Relaxed structures from a DFT study of interstitial H near the interface of amorphous Al2O3 on amorphous In3GaZn2O8

They can include metastable forms and reference structures, such as a clean host or a free molecule. Learned potentials proposed many of the starting structures, and made any amorphous part.

A periodic cell (Al52Ga10HIn30O158Zn20, charge -1), relaxed in r2SCAN:
271
Lattice="11 0 0 0 11 0 0 0 26.1985" pbc="T T T"
O 7.554 9.517 0.243
O 0.301 10.193 0.241
In 8.251 3.518 0.316
In 2.551 3.787 0.629
Zn 3.514 0.361 0.74
O 5.673 7.149 0.653
Zn 6.847 0.227 0.823
O 9.221 5.197 0.981
Ga 5.75 5.277 1.043
In 3.486 7.456 0.956
O 6.026 3.195 1.119
O 1.342 7.766 1.115
In 9.384 9.185 1.141
In 0.076 6.104 1.38
O 3.908 5.153 1.472
Zn 0.023 2.48 1.59
O 9.15 2.278 1.703
O 3.265 9.745 1.758
O 3.314 2.063 1.919
Zn 1.351 9.742 1.957
O 1.04 4.001 2.265
O 9.417 7.521 2.435
O 5.844 0.138 2.474
O 0.856 0.853 2.562
O 8.851 10.567 2.628
Zn 8.462 5.725 2.69
In 5.346 2.171 2.785
O 6.532 5.608 2.791
O 3.911 7.309 3.061
Zn 4.143 5.214 3.421
Ga 10.352 0.147 3.513
Ga 2.35 1.565 3.463
Zn 8.861 2.758 3.523
In 4.294 9.467 3.54
O 0.565 6.543 3.595
O 0.249 9.475 3.629
O 7.16 1.995 3.954
O 9.445 4.531 4.013
Ga 10.193 7.758 4.131
O 4.716 3.54 4.237
Zn 2.324 7.149 4.206
O 6.16 8.93 4.21
In 7.264 10.719 4.171
O 3.506 0.364 4.3
In 0.659 4.467 4.294
O 10.042 1.54 4.624
In 6.447 6.897 4.575
O 2.672 5.33 4.82
O 1.781 2.607 4.882
O 8.554 7.151 5.051
O 2.973 8.701 5.213
Zn 1.221 9.501 5.356
In 6.323 2.888 5.647
O 8.835 10.176 5.609
O 6.869 5.003 5.701
O 10.865 8.126 5.903
Zn 4.299 0.51 6.045
O 6.336 0.504 5.992
In 8.975 5.014 6.062
In 3.166 3.897 6.159
O 0.122 4.861 6.294
O 5.196 6.954 6.283
In 9.171 1.059 6.483
Zn 1.193 1.607 6.506
O 4.519 2.38 6.628
O 8.153 2.963 6.761
O 1.232 10.667 6.849
In 8.891 8.426 6.87
Zn 0.413 6.585 7.05
In 3.897 8.264 7.118
Zn 5.88 5.493 7.328
O 10.647 1.932 7.556
O 4.301 10.309 7.617
O 2.126 2.875 7.719
O 9.393 6.444 7.669
O 1.801 7.774 7.872
O 7.184 8.757 8.032
In 6.43 10.769 8.002
O 4.189 4.736 8.08
Ga 0.952 9.489 8.203
O 8.357 0.561 8.385
In 3.99 2.57 8.704
O 10.195 9.179 8.793
O 5.949 1.727 8.91
In 7.788 2.779 8.859
O 6.85 4.829 8.926
In 0.402 3.032 9.099
Zn 8.659 5.606 9.255
O 4.374 8.05 9.251
O 9.465 3.854 9.698
Zn 2.307 7.509 9.811
O 1.81 9.675 9.841
In 3.944 10.127 9.864
O 3.248 1.1 10.006
In 6.572 8.194 9.959
In 4.85 5.205 10.054
In 9.294 0.071 10.15
O 6.06 10.243 10.208
Ga 10.181 8.058 10.335
O 10.851 1.372 10.417
O 1.866 3.74 10.387
O 8.525 7.209 10.414
O 0.554 6.911 10.611
Zn 1.49 0.451 10.683
O 4.65 3.254 10.723
Zn 5.97 1.622 10.911
O 7.968 1.658 10.872
O 3.223 6.309 11.055
O 6.034 6.496 11.163
O 9.872 9.521 11.514
Ga 3.022 2.748 11.574
In 9.269 2.925 11.84
In 1.452 5.31 11.838
O 3.728 9.536 12.006
Zn 7.901 6.364 12.133
O 2.111 1.298 12.338
In 4.496 7.481 12.298
O 10.875 3.99 12.406
O 7.963 4.506 12.565
O 6.259 8.589 12.643
O 5.296 1.245 12.674
Zn 5.52 10.36 12.765
O 2.915 4.08 12.856
O 10.031 1.405 13.318
Ga 9.926 8.965 13.293
O 8.703 7.565 13.48
Ga 0.851 1.443 13.63
O 0.63 8.382 13.722
In 2.465 9.469 13.652
O 0.908 5.672 13.989
O 3.414 7.522 14.007
Al 10.969 4.223 14.131
Ga 5.88 2.066 14.188
O 5.678 3.911 14.223
Al 7.537 4.209 14.256
Zn 3.838 4.501 14.386
O 7.693 2.408 14.456
In 7.13 8.507 14.563
O 6.355 10.46 14.638
O 1.32 10.946 14.593
O 0.942 2.897 14.753
O 9.409 9.918 14.815
Al 0.754 7.088 14.935
O 9.44 4.504 14.969
In 9.141 1.081 15.218
O 7.276 5.694 15.333
O 3.069 9.383 15.717
O 10.206 7.241 15.838
O 5.231 1.573 15.908
O 4.047 5.767 15.923
Al 8.971 5.953 15.925
Al 3.64 7.633 15.862
O 5.622 7.668 15.924
O 1.92 6.889 16.208
Al 6.142 0.065 16.258
O 2.997 3.544 16.322
Al 9.761 8.944 16.298
Al 1.822 10.518 16.294
Al 5.774 5.84 16.386
Al 1.226 2.663 16.52
O 8.073 8.453 16.605
O 10.388 2.077 16.697
Al 2.379 5.222 16.746
O 7.82 0.392 16.778
O 2.038 1.152 16.882
O 0.276 9.694 16.943
Al 4.525 2.854 16.962
O 0.646 4.336 17.079
O 5.731 4.162 17.217
O 5.496 9.845 17.339
Al 9.767 3.572 17.434
O 8.878 5.146 17.496
Al 6.522 8.277 17.472
O 8.033 2.867 17.816
O 3.871 7.761 17.881
O 6.614 6.392 17.964
Al 7.265 4.444 18.105
O 2.558 10.249 18.172
Al 7.887 1.214 18.344
Al 4.087 9.441 18.317
O 4.176 2 18.445
O 2.55 5.35 18.504
Al 2.5 1.127 18.727
Al 0.838 9.59 18.683
O 1.401 2.587 18.813
Al 1.101 4.39 19.101
Al 2.808 6.993 19.073
O 6.446 0.617 19.167
O 10.155 3.485 19.225
O 1.361 7.984 19.214
O 6.815 8.56 19.217
O 10.156 9.071 19.288
O 9.306 0.859 19.352
O 0.783 0.212 19.536
Al 10.856 1.845 19.535
O 10.998 5.738 19.479
Al 7.183 6.852 19.687
O 7.511 4.687 19.862
Al 10.663 7.426 19.937
Al 5.025 1.517 19.957
Al 9.4 5.037 20.019
O 4.499 9.572 20.031
O 8.892 6.812 20.061
Al 6.292 9.961 20.289
Al 9.421 10.327 20.254
O 3.281 0.929 20.436
O 3.505 6.768 20.683
O 5.862 2.84 20.933
O 1.801 4.3 20.907
O 5.986 6.346 20.896
O 7.912 10.194 21.065
O 0.384 1.896 21.277
Al 6.147 4.606 21.278
Al 0.923 0.185 21.437
O 5.53 0.388 21.408
O 2.033 9.818 21.541
Al 3.753 10.459 21.46
O 0.151 7.401 21.641
O 9.76 4.66 21.725
Al 2.899 5.461 21.676
O 10.37 10.411 21.713
Al 4.922 7.458 21.858
O 6.099 8.806 21.938
Al 1.336 3.073 22.093
O 4.32 4.545 22.242
Al 6.402 1.7 22.262
Al 1.681 8.158 22.437
Al 0.12 5.759 22.586
Al 7.511 9.525 22.643
O 8.102 2.142 22.687
O 3.526 8.303 22.72
O 7.165 4.758 22.797
Al 8.715 3.869 22.912
O 1.89 6.292 22.851
O 2.718 2.362 22.984
O 0.639 4.04 23.33
O 3.935 10.902 23.303
O 0.943 0.389 23.445
Al 10.417 10.013 23.413
Al 4.081 3.346 23.512
O 5.214 6.7 23.542
O 8.944 8.89 23.451
O 6.978 10.981 23.636
O 5.547 2.365 23.678
Al 2.584 0.821 23.882
O 0.63 8.778 23.858
O 10.081 5.983 23.981
Al 6.57 5.78 24.142
Al 8.299 1.208 24.229
Al 3.986 7.848 24.382
Al 5.319 10.704 24.386
Al 9.299 7.426 24.467
O 9.752 0.292 24.557
O 9.24 3.524 24.572
O 7.584 7.091 24.829
Al 10.948 4.049 24.934
O 5.359 9.019 24.871
O 3.965 3.374 25.287
Al 0.427 0.722 25.358
H 3.66 6.488 25.442
O 2.741 8.658 25.38
O 6.458 4.645 25.5
O 2.252 0.812 25.569
O 7.397 1.763 25.638
Al 5.635 2.579 25.579
Al 0.97 8.585 25.647
O 5.126 0.739 25.829
O 0.275 2.443 25.821
Al 6.592 8.2 25.836
O 10.21 7.897 25.891
O 1.015 5.012 25.982

A periodic cell (Al52Ga10HIn30O158Zn20, charge -1), relaxed in r2SCAN:
271
Lattice="11 0 0 0 11 0 0 0 26.1985" pbc="T T T"
O 7.526 9.458 0.238
O 0.297 10.323 0.196
In 8.351 3.462 0.292
Zn 3.378 0.243 0.571
In 2.571 3.585 0.585
O 5.583 7.046 0.564
Zn 6.805 0.181 0.812
O 9.321 5.169 0.945
Ga 5.73 5.157 1.067
In 3.523 7.405 1.134
In 9.43 9.294 1.087
O 5.95 3.133 1.16
In 0.023 6.381 1.208
O 1.404 7.982 1.157
O 3.84 5.137 1.417
Zn 10.966 2.416 1.611
O 3.371 1.895 1.833
O 9.096 2.257 1.768
O 3.339 9.655 1.778
Zn 1.382 9.854 1.997
O 9.42 7.555 2.365
O 5.886 0.047 2.491
O 1.337 3.459 2.489
O 0.847 0.751 2.604
Zn 8.5 5.716 2.621
O 8.848 10.561 2.639
O 6.581 5.597 2.731
In 5.278 2.046 2.804
O 4.021 7.199 3.19
Ga 2.267 1.759 3.382
Zn 4.042 5.123 3.398
O 0.588 6.496 3.475
Ga 10.332 0.108 3.573
Zn 8.805 2.749 3.567
O 0.213 9.428 3.648
In 4.31 9.564 3.584
O 7.113 1.968 3.965
O 9.448 4.522 3.978
Ga 10.196 7.718 4.071
O 3.546 0.5 4.243
O 4.653 3.498 4.209
Zn 2.33 7.132 4.224
In 7.269 10.697 4.182
In 0.634 4.436 4.266
O 6.131 8.931 4.296
In 6.348 6.866 4.505
O 10.018 1.539 4.64
O 2.606 5.308 4.842
O 1.756 2.578 4.988
O 8.518 7.126 4.979
O 2.946 8.729 5.183
Zn 1.169 9.472 5.361
In 6.286 2.89 5.632
O 8.853 10.177 5.602
O 6.822 4.996 5.672
O 10.844 8.054 5.864
Zn 4.269 0.539 6.022
O 6.323 0.504 6.003
In 8.934 5.032 6.014
In 3.107 3.874 6.181
O 0.073 4.842 6.275
O 5.148 6.934 6.272
In 9.144 1.068 6.492
Zn 1.177 1.56 6.547
O 4.508 2.398 6.651
O 8.131 2.974 6.755
In 8.85 8.394 6.797
O 1.222 10.625 6.857
Zn 0.388 6.553 7.043
In 3.876 8.276 7.091
Zn 5.838 5.482 7.311
O 10.633 1.847 7.622
O 9.348 6.443 7.644
O 4.269 10.322 7.604
O 2.1 2.853 7.768
O 1.772 7.758 7.867
O 7.162 8.751 7.986
In 6.401 10.766 7.994
O 4.155 4.735 8.101
Ga 0.929 9.47 8.218
O 8.32 0.562 8.386
In 3.977 2.572 8.721
O 10.173 9.184 8.808
O 5.926 1.721 8.933
In 7.762 2.779 8.851
O 6.822 4.832 8.918
In 0.381 3.026 9.111
Zn 8.636 5.604 9.232
O 4.345 8.045 9.231
O 9.444 3.856 9.694
Zn 2.299 7.492 9.797
O 1.798 9.673 9.849
In 6.554 8.169 9.896
In 3.929 10.125 9.855
O 3.239 1.101 10.031
In 9.292 0.07 10.129
In 4.837 5.207 10.056
O 6.045 10.206 10.198
Ga 10.163 8.057 10.338
O 1.841 3.739 10.408
O 8.509 7.203 10.407
O 10.831 1.382 10.464
O 0.542 6.915 10.621
Zn 1.475 0.45 10.685
O 4.636 3.261 10.748
Zn 5.961 1.642 10.926
O 7.956 1.658 10.874
O 3.211 6.311 11.068
O 6.019 6.514 11.156
O 9.859 9.521 11.521
Ga 3.002 2.743 11.577
In 9.261 2.929 11.825
In 1.437 5.313 11.842
O 3.718 9.544 12.012
Zn 7.883 6.373 12.128
In 4.482 7.496 12.294
O 2.099 1.29 12.351
O 10.851 4.009 12.415
O 7.947 4.511 12.568
O 5.304 1.239 12.691
O 6.237 8.584 12.69
Zn 5.519 10.358 12.771
O 2.885 4.072 12.869
O 10.007 1.414 13.331
Ga 9.914 8.966 13.294
O 8.696 7.563 13.493
Ga 0.826 1.442 13.624
In 2.45 9.479 13.649
O 0.618 8.385 13.74
O 0.911 5.663 14.026
O 3.4 7.532 14.013
Al 10.953 4.223 14.138
Ga 5.879 2.063 14.203
O 5.675 3.91 14.236
Al 7.533 4.218 14.26
Zn 3.85 4.525 14.355
O 7.684 2.42 14.492
In 7.128 8.515 14.578
O 1.299 10.951 14.599
O 6.35 10.467 14.675
O 0.911 2.887 14.761
O 9.402 9.923 14.822
Al 0.747 7.091 14.95
O 9.425 4.513 14.97
In 9.126 1.082 15.228
O 7.267 5.709 15.338
O 3.048 9.39 15.726
O 5.227 1.58 15.926
O 4.041 5.769 15.914
Al 8.965 5.957 15.926
O 10.198 7.25 15.858
Al 3.633 7.644 15.858
O 5.611 7.689 15.945
O 1.911 6.89 16.232
Al 6.132 0.072 16.29
O 2.982 3.529 16.314
Al 9.757 8.956 16.305
Al 1.802 10.522 16.288
Al 5.768 5.858 16.388
Al 1.203 2.65 16.519
O 8.069 8.48 16.625
O 10.365 2.071 16.723
Al 2.361 5.198 16.708
O 7.811 0.404 16.813
O 2.019 1.143 16.905
Al 4.523 2.875 16.956
O 0.263 9.722 16.965
O 0.619 4.319 17.082
O 5.729 4.184 17.229
O 5.478 9.862 17.398
Al 9.764 3.576 17.46
O 8.871 5.148 17.5
Al 6.526 8.292 17.487
O 8.026 2.878 17.882
O 3.846 7.769 17.868
O 6.62 6.42 17.962
Al 7.261 4.462 18.12
O 2.572 10.258 18.232
Al 7.904 1.217 18.378
O 4.186 2.02 18.442
Al 4.08 9.42 18.371
O 2.525 5.322 18.465
Al 2.511 1.136 18.73
Al 0.814 9.636 18.705
O 1.408 2.59 18.842
Al 2.694 6.987 18.948
Al 1.08 4.393 19.106
O 6.46 0.592 19.205
O 1.307 8.012 19.177
O 6.822 8.575 19.241
O 10.171 3.513 19.259
O 10.144 9.115 19.332
O 9.315 0.897 19.412
O 0.003 5.773 19.486
O 0.783 0.231 19.595
Al 10.875 1.868 19.588
Al 7.203 6.846 19.686
Al 5.042 1.537 19.944
O 7.502 4.767 19.875
Al 9.415 5.076 20.049
Al 10.657 7.462 19.963
O 8.903 6.847 20.09
O 4.517 9.385 20.162
Al 6.369 9.992 20.332
Al 9.471 10.374 20.324
O 3.342 0.889 20.404
O 3.414 6.82 20.542
O 5.901 6.417 20.825
O 5.89 2.853 20.894
O 1.785 4.336 20.909
O 7.962 10.216 21.126
O 0.414 1.928 21.328
Al 6.08 4.673 21.277
Al 4.807 7.779 21.312
O 5.533 0.371 21.425
Al 0.948 0.218 21.519
Al 3.762 10.508 21.535
Al 2.935 5.504 21.598
O 2.062 9.845 21.574
O 0.166 7.434 21.67
O 9.771 4.711 21.762
O 10.417 10.418 21.787
O 6.174 8.77 21.95
Al 1.357 3.129 22.134
O 4.347 4.565 22.114
Al 6.4 1.734 22.233
Al 1.725 8.167 22.431
Al 0.185 5.778 22.616
O 3.641 8.306 22.616
O 8.105 2.115 22.673
Al 7.571 9.476 22.683
O 7.142 4.771 22.758
O 1.959 6.321 22.794
O 2.787 2.44 22.949
Al 8.675 3.853 22.858
O 0.678 4.078 23.392
O 3.903 10.965 23.357
O 1 0.455 23.516
Al 4.149 3.443 23.483
O 9.022 8.846 23.485
Al 10.482 9.987 23.485
O 5.578 2.396 23.648
O 6.981 10.918 23.656
O 5.119 6.368 23.91
O 0.804 8.835 23.891
Al 2.61 0.986 23.982
O 10.273 6.028 24.1
Al 8.255 1.145 24.209
Al 6.63 5.673 24.233
Al 4.159 7.742 24.21
Al 5.317 10.688 24.39
O 9.736 0.292 24.509
O 9.165 3.717 24.512
Al 9.35 7.409 24.541
O 7.627 7.043 24.843
O 5.353 8.982 24.827
Al 10.868 4.213 24.966
O 4.058 3.475 25.245
Al 0.347 0.871 25.347
O 2.842 7.655 25.331
O 2.155 1.407 25.618
O 7.41 1.73 25.634
Al 5.668 2.595 25.593
O 6.591 4.524 25.574
Al 1.33 8.735 25.634
H 2.599 10.02 25.604
O 5.107 0.733 25.806
O 10.897 2.512 25.842
Al 6.569 8.13 25.83
O 10.275 7.941 25.923
O 1.013 4.927 26.167

A periodic cell (Al52Ga10HIn30O158Zn20, net moment 1 μB), relaxed in r2SCAN:
271
Lattice="11 0 0 0 11 0 0 0 26.1985" pbc="T T T"
O 7.538 9.486 0.225
In 8.292 3.512 0.305
In 2.532 3.844 0.583
O 5.615 7.123 0.568
Zn 3.533 0.423 0.819
O 10.892 10.548 0.763
Ga 5.771 5.24 1.044
O 9.333 5.157 1.005
Zn 7.128 0.226 1.07
O 5.978 3.171 1.122
In 3.564 7.463 1.117
O 1.397 7.782 1.124
In 9.36 9.145 1.135
O 3.894 5.236 1.419
In 0.136 6.113 1.508
O 9.165 2.287 1.732
Zn 0.004 2.729 1.714
O 3.232 9.725 1.728
O 3.265 2.128 1.887
Zn 1.285 9.677 1.891
O 1.095 4.202 2.303
O 9.446 7.514 2.422
O 5.771 0.145 2.463
O 0.838 1.095 2.606
O 8.661 10.613 2.585
O 6.559 5.643 2.744
Zn 8.478 5.727 2.674
In 5.298 2.171 2.796
O 3.964 7.312 3.18
Ga 10.281 0.262 3.273
Zn 4.084 5.226 3.424
Ga 2.334 1.687 3.5
Zn 8.806 2.797 3.568
O 0.157 9.581 3.585
In 4.271 9.567 3.559
O 0.577 6.648 3.665
O 7.105 2.022 3.947
O 9.456 4.559 4.023
O 4.671 3.573 4.202
Ga 10.153 7.831 4.155
O 6.12 8.968 4.217
In 7.229 10.747 4.245
O 3.52 0.481 4.278
Zn 2.337 7.223 4.325
In 0.655 4.556 4.365
O 9.933 1.497 4.571
In 6.399 6.93 4.556
O 1.755 2.706 4.927
O 2.66 5.393 4.87
O 8.521 7.189 5.031
O 2.922 8.842 5.213
Zn 1.125 9.617 5.317
In 6.28 2.931 5.645
O 6.83 5.049 5.683
O 8.738 10.179 5.686
O 10.827 8.204 5.917
O 6.275 0.552 6.007
Zn 4.254 0.568 6.068
In 8.938 5.04 6.075
In 3.122 3.987 6.247
O 0.094 4.925 6.34
O 5.145 6.995 6.275
In 9.178 1.072 6.478
Zn 1.18 1.658 6.53
O 4.479 2.446 6.622
O 8.118 2.991 6.736
In 8.839 8.446 6.902
O 1.159 10.726 6.858
Zn 0.369 6.658 7.067
In 3.877 8.325 7.127
Zn 5.854 5.549 7.328
O 10.605 2.068 7.5
O 4.269 10.36 7.628
O 9.342 6.477 7.67
O 2.111 2.892 7.762
O 1.788 7.815 7.864
In 6.418 10.795 8.009
O 4.164 4.776 8.089
O 7.138 8.777 8.075
Ga 0.925 9.519 8.201
O 8.355 0.591 8.383
In 3.989 2.581 8.715
In 7.784 2.796 8.846
O 10.173 9.191 8.805
O 5.943 1.75 8.901
O 6.825 4.849 8.906
In 0.372 3.067 9.11
Zn 8.623 5.63 9.264
O 4.348 8.088 9.266
O 9.435 3.882 9.709
Zn 2.304 7.523 9.81
O 1.787 9.7 9.836
In 3.922 10.152 9.88
O 3.231 1.125 10.02
In 6.562 8.234 10.019
In 4.845 5.208 10.063
In 9.267 0.074 10.162
O 6.04 10.291 10.227
Ga 10.178 8.066 10.345
O 10.824 1.386 10.386
O 1.844 3.749 10.399
O 8.518 7.223 10.432
O 0.554 6.92 10.614
Zn 1.459 0.466 10.674
O 4.644 3.258 10.726
Zn 5.966 1.617 10.913
O 7.957 1.666 10.874
O 3.215 6.308 11.054
O 6.034 6.49 11.169
O 9.87 9.527 11.527
Ga 3.007 2.736 11.563
In 9.264 2.925 11.842
In 1.445 5.309 11.851
O 3.722 9.526 12.008
Zn 7.906 6.345 12.135
O 2.091 1.288 12.33
In 4.494 7.474 12.29
O 10.863 3.991 12.427
O 7.964 4.495 12.588
O 6.266 8.596 12.61
O 5.291 1.241 12.684
Zn 5.51 10.359 12.763
O 2.902 4.063 12.852
O 10.017 1.387 13.313
Ga 9.923 8.951 13.297
O 8.7 7.549 13.488
Ga 0.837 1.419 13.623
In 2.45 9.436 13.635
O 0.62 8.345 13.728
O 0.926 5.633 14.033
O 3.412 7.494 13.997
Ga 5.877 2.043 14.204
O 5.685 3.888 14.242
Al 10.972 4.191 14.157
Al 7.538 4.183 14.273
Zn 3.856 4.489 14.352
O 7.69 2.383 14.477
In 7.123 8.487 14.551
O 1.308 10.913 14.571
O 6.326 10.421 14.652
O 0.928 2.85 14.769
O 9.405 9.901 14.82
O 9.444 4.463 15.012
Al 0.752 7.063 14.953
In 9.139 1.056 15.22
O 7.281 5.67 15.344
O 3.072 9.353 15.702
Al 3.647 7.606 15.843
O 5.231 1.544 15.926
O 4.046 5.734 15.9
Al 8.97 5.932 15.942
O 10.206 7.217 15.856
O 5.624 7.647 15.92
O 1.926 6.865 16.224
Al 6.128 0.03 16.269
O 2.994 3.493 16.313
Al 9.763 8.924 16.299
Al 1.825 10.484 16.255
Al 5.77 5.813 16.379
Al 1.23 2.61 16.537
O 8.077 8.433 16.605
O 10.385 2.025 16.722
Al 2.366 5.164 16.69
O 7.805 0.362 16.786
O 2.063 1.094 16.873
O 0.293 9.674 16.92
Al 4.524 2.83 16.969
O 0.626 4.299 17.051
O 5.725 4.145 17.229
Al 9.771 3.553 17.407
O 5.501 9.815 17.386
O 8.875 5.125 17.517
Al 6.541 8.246 17.473
O 8.027 2.842 17.832
O 3.874 7.719 17.856
O 6.617 6.379 17.956
Al 7.261 4.416 18.11
O 2.602 10.202 18.212
Al 7.892 1.184 18.345
O 2.543 5.274 18.448
Al 4.105 9.37 18.352
O 4.191 1.978 18.466
Al 2.519 1.078 18.705
Al 0.839 9.569 18.652
O 1.416 2.551 18.76
Al 2.719 6.935 18.932
Al 1.102 4.342 19.08
O 1.311 7.939 19.125
O 6.456 0.564 19.203
O 10.168 3.464 19.21
O 6.843 8.528 19.234
O 9.314 0.84 19.349
O 10.146 9.056 19.254
O 0.798 0.195 19.484
Al 10.866 1.822 19.499
O 0.022 5.702 19.491
Al 7.212 6.793 19.671
O 7.499 4.698 19.871
Al 10.656 7.403 19.898
Al 5.041 1.492 19.976
Al 9.418 5.005 20.014
O 8.913 6.781 20.052
O 4.557 9.334 20.141
Al 9.46 10.312 20.25
Al 6.38 9.961 20.308
O 3.321 0.83 20.426
O 3.442 6.764 20.533
O 5.932 6.356 20.843
O 1.837 4.256 20.886
O 5.91 2.793 20.951
O 7.965 10.216 21.095
O 0.427 1.885 21.222
Al 6.122 4.61 21.3
Al 4.852 7.734 21.285
Al 0.984 0.148 21.363
O 5.534 0.32 21.441
O 2.064 9.713 21.405
Al 3.759 10.402 21.519
Al 2.962 5.438 21.589
O 0.159 7.381 21.605
O 9.768 4.647 21.736
O 10.432 10.354 21.677
O 6.218 8.724 21.957
Al 1.353 3.048 22.098
O 4.359 4.502 22.17
Al 6.435 1.661 22.279
Al 1.734 8.11 22.305
Al 0.172 5.743 22.526
O 3.667 8.307 22.556
O 8.135 2.092 22.744
Al 7.607 9.488 22.659
O 7.19 4.736 22.798
O 1.962 6.293 22.75
Al 8.732 3.816 22.911
O 2.73 2.369 23.048
O 1.043 0.313 23.206
O 0.682 4.063 23.322
Al 10.626 10.062 23.407
O 3.89 10.873 23.356
Al 4.122 3.356 23.511
O 9.083 8.944 23.476
O 5.576 2.337 23.696
O 7.015 10.935 23.66
O 0.83 8.729 23.822
Al 2.516 0.81 23.908
O 5.142 6.399 23.899
O 10.229 6.02 24.009
Al 4.2 7.788 24.145
Al 6.661 5.72 24.202
Al 8.327 1.122 24.269
Al 5.33 10.728 24.396
Al 9.374 7.458 24.453
O 9.895 0.354 24.583
O 9.292 3.59 24.581
O 7.651 7.114 24.793
O 5.347 9.021 24.821
Al 10.958 4.256 24.915
O 3.999 3.396 25.29
O 2.902 7.687 25.295
Al 1.157 8.092 25.495
O 2.065 0.577 25.602
Al 5.63 2.498 25.619
O 6.637 4.63 25.589
O 7.437 1.687 25.694
H 1.803 9.899 25.702
Al 0.247 0.823 25.767
O 5.034 0.751 25.807
O 10.336 7.956 25.84
Al 6.581 8.182 25.79
O 0.392 2.607 25.93
O 1.073 5.188 25.964
